Relaxed crystal structures

Cu3NbTe4 (P-43m), relaxed in PBE:
{"group": "P-43m", "cell": {"a": 6.006}, "sites": [["Nb", "1a", 0, 0, 0], ["Cu", "3d", 0.5, 0, 0], ["Te", "4e", 0.2563, 0.2563, 0.2563]]}

Cu2MoSe4 (I-42m), relaxed in PBE:
{"group": "I-42m", "cell": {"a": 5.582, "c": 11.934}, "sites": [["Mo", "2a", 0, 0, 0], ["Cu", "4c", 0, 0.5, 0], ["Se", "8i", 0.2419, 0.2419, 0.1187]]}

CuScSe2 (P3m1), relaxed in PBE:
{"group": "P3m1", "cell": {"a": 3.943, "c": 6.325}, "sites": [["Sc", "1a", 0, 0, 0], ["Se", "1b", "1/3", "2/3", 0.2255], ["Cu", "1b", "1/3", "2/3", 0.6071], ["Se", "1c", "2/3", "1/3", 0.7412]]}
